Relaxed surfaces of LiTaHgS4 (I-4)

Miller indices refer to the conventional cell with roughly a = 5.6 Å, c = 10.6 Å. A slab's termination, or an adsorbate's site, needn't be the most stable one. Unless it was free, the lattice is the bulk crystal's, which may come from another functional.

A (001) slab (6 Hg, 6 Li, 24 S and 6 Ta atoms), relaxed in r2SCAN+rVV10 with the first 16 atoms held:
42
Lattice="7.8585 0 0 0 7.8585 0 0 0 31.0114" pbc="T T F"
Hg 5.894 1.965 12.82
Hg 1.965 5.894 12.82
S 3.744 1.857 14.195
S 0.185 2.072 14.195
S 7.674 5.786 14.195
S 4.114 6.001 14.195
Li 0 0 15.506
Ta 3.929 0 15.506
Ta 0 3.929 15.506
Li 3.929 3.929 15.506
S 5.786 0.185 16.817
S 6.001 3.744 16.817
S 1.857 4.114 16.817
S 2.072 7.674 16.817
Hg 1.965 1.965 18.191
Hg 5.894 5.894 18.191
S 0.369 5.931 8.748
S 3.561 5.857 8.748
Hg 5.894 5.894 8.673
S 0.03 1.739 8.803
S 3.899 2.19 8.803
Li 3.864 0.188 10.136
Li 0.065 3.741 10.136
Ta 3.833 3.938 10.127
Ta 0.097 7.85 10.127
S 5.763 4.089 11.373
S 6.024 7.698 11.373
S 1.883 0.223 11.53
S 2.046 3.706 11.53
S 3.706 5.814 19.481
S 0.223 5.974 19.481
S 7.698 1.833 19.638
S 4.089 2.096 19.638
Li 0.189 3.993 20.875
Ta 3.939 4.027 20.884
Li 3.74 7.795 20.875
Ta 7.849 7.761 20.884
S 2.192 3.96 22.209
S 1.738 7.828 22.209
Hg 5.894 1.965 22.338
S 5.858 4.298 22.263
S 5.93 7.49 22.263

A (110) slab (8 Hg, 8 Li, 32 S and 8 Ta atoms), relaxed in r2SCAN+rVV10 with the first 20 atoms held:
56
Lattice="7.8585 0 0 0 10.7409 0 0 0 30.6169" pbc="T T F"
S 3.744 4.059 13.236
S 7.674 9.43 13.236
Hg 5.894 2.685 13.344
Hg 1.965 8.056 13.344
S 0.185 4.059 13.451
S 4.114 9.43 13.451
S 2.072 1.311 15.124
S 6.001 6.682 15.124
Li 0 0 15.308
Ta 3.929 0 15.308
Ta 0 5.37 15.308
Li 3.929 5.37 15.308
S 5.786 1.311 15.493
S 1.857 6.682 15.493
S 7.674 4.059 17.166
S 3.744 9.43 17.166
Hg 1.965 2.685 17.273
Hg 5.894 8.056 17.273
S 4.114 4.059 17.38
S 0.185 9.43 17.38
S 5.721 1.711 7.104
Li 6.05 10.168 7.886
S 7.441 5.193 7.978
Hg 1.993 2.566 8.679
Ta 4.557 1.662 8.951
S 3.925 10.237 9.074
Hg 7.607 7.229 9.172
S 0.186 9.613 9.326
S 7.75 3.722 9.39
S 4.376 4.074 9.605
S 5.792 1.281 11.19
S 2.15 6.694 11.156
Ta 7.739 10.705 11.345
Li 0.129 5.175 11.35
Ta 4.074 5.397 11.403
Li 3.611 10.598 11.433
S 1.609 1.324 11.522
S 5.925 6.665 11.507
S 5.862 1.295 19.11
S 2.32 6.694 19.095
Ta 7.714 0.026 19.214
Li 0.318 5.228 19.184
Ta 4.049 5.335 19.272
Li 3.801 10.546 19.267
S 5.996 6.652 19.427
S 1.78 1.323 19.461
S 7.412 9.445 21.012
S 4.038 9.092 21.227
S 3.743 4.242 21.291
Hg 4.181 1.858 21.445
S 0.004 4.866 21.543
Ta 7.231 7.033 21.666
Hg 1.936 7.937 21.938
S 4.347 10.563 22.639
Li 5.737 4.797 22.731
S 6.066 7.081 23.513

A (001) slab (3 Hg, 3 Li, 12 S and 3 Ta atoms), relaxed in r2SCAN+rVV10 with the first 7 atoms held:
21
Lattice="5.5568 0 0 0 5.5568 0 0 0 29.6373" pbc="T T F"
S 4.222 1.596 12.82
S 1.334 3.961 12.82
Li 0 0 14.132
Ta 2.778 2.778 14.132
S 1.596 1.334 15.443
S 3.961 4.222 15.443
Hg 0 2.778 16.817
S 4.14 1.118 7.527
S 1.417 4.439 7.527
Li 2.778 2.778 8.669
Ta 0 0 8.826
S 1.118 1.562 10.163
S 4.439 3.995 10.163
Hg 2.778 0 11.026
S 4.159 1.154 18.426
S 1.398 4.403 18.426
Li 2.778 2.778 19.569
Ta 0 0 19.748
S 1.064 1.602 21.139
S 4.493 3.955 21.139
Hg 2.778 0 21.195

A (101) slab (3 Hg, 3 Li, 12 S and 3 Ta atoms), relaxed in r2SCAN+rVV10 with the first 9 atoms held:
21
Lattice="5.5568 0 0 -2.7784 6.0466 0 0 0 29.1235" pbc="T T F"
Li 2.778 3.493 11.803
S 1.183 1.716 12.385
Hg 0 5.878 13.037
S -1.444 3.925 13.823
Ta 0 2.217 14.27
S 4.374 0.389 14.95
S 1.444 2.838 15.923
Li 2.778 0.94 16.738
S -1.596 5.209 17.321
S 1.009 4.102 7.412
S 1.201 0.237 8.676
Hg 2.363 2.49 8.672
Ta -0.145 4.669 9.289
S -1.218 2.762 10.081
S 1.335 5.307 10.925
Hg 0.087 3.407 18.005
S 4.063 1.441 18.711
Ta 2.765 5.785 19.191
S 1.445 4.104 20.009
Li 3.242 0.287 20.819
S 0.974 0.439 21.057

A (112) slab (4 Hg, 4 Li, 16 S and 4 Ta atoms), relaxed in r2SCAN+rVV10 with the first 10 atoms held:
28
Lattice="6.6544 0 0 0 7.8585 0 0 0 27.6098" pbc="T T F"
Ta 4.334 0 11.544
Li 4.334 3.929 11.544
Hg 1.007 5.894 11.544
S 1.065 2.072 13.792
S 4.296 7.674 13.818
S 4.169 4.114 13.991
S 0.847 5.786 14.091
Li 2.014 0 14.716
Hg 5.341 1.965 14.716
Ta 2.014 3.929 14.716
S 2.064 4.192 7.366
S 5.697 1.914 7.476
S 5.463 5.561 7.552
Ta 0.006 3.867 8.3
Hg 3.53 2.642 8.491
Li 6.143 7.624 8.487
S 6.648 3.769 10.61
S 3.389 6.013 10.59
S 6.486 0.197 10.831
S 3.162 1.851 10.885
S 2.087 3.81 17.002
S 1.988 0.316 17.094
S 5.618 5.756 17.248
S 5.213 1.783 17.256
Hg 3.203 6.093 17.277
Ta 6.482 7.831 17.919
Li 6.501 3.654 17.986
S 6.586 0.097 20.072
